Relaxed surfaces of ScNbC2 (R-3m)

Miller indices refer to the conventional cell with roughly a = 3.2 Å, c = 15.6 Å. A slab's termination, or an adsorbate's site, needn't be the most stable one. Unless it was free, the lattice is the bulk crystal's, which may come from another functional.

A (10-14) slab (14 C, 7 Nb and 7 Sc atoms), relaxed in PBEsol:
28
Lattice="3.1748 0 0 0 6.4086 0 0 0 28.5105" pbc="T T F"
C 0 3.381 7.441
C 0 0.014 7.518
Sc 1.587 1.689 7.486
Nb 1.587 4.882 7.639
C 1.587 4.92 9.689
Nb 0 0.101 9.764
C 1.587 1.606 9.768
Sc 0 3.251 9.766
C 0 0.086 11.946
Nb 1.587 1.639 12.015
C 0 3.181 12.032
Sc 1.587 4.838 11.999
C 1.587 1.658 14.213
Sc 0 0 14.255
Nb 0 3.204 14.255
C 1.587 4.751 14.297
Sc 1.587 1.57 16.512
C 0 3.228 16.479
Nb 1.587 4.77 16.496
C 0 6.323 16.564
Sc 0 3.158 18.744
C 1.587 4.803 18.742
Nb 0 6.308 18.747
C 1.587 1.489 18.821
Nb 1.587 1.527 20.872
Sc 1.587 4.719 21.024
C 0 6.395 20.993
C 0 3.028 21.07
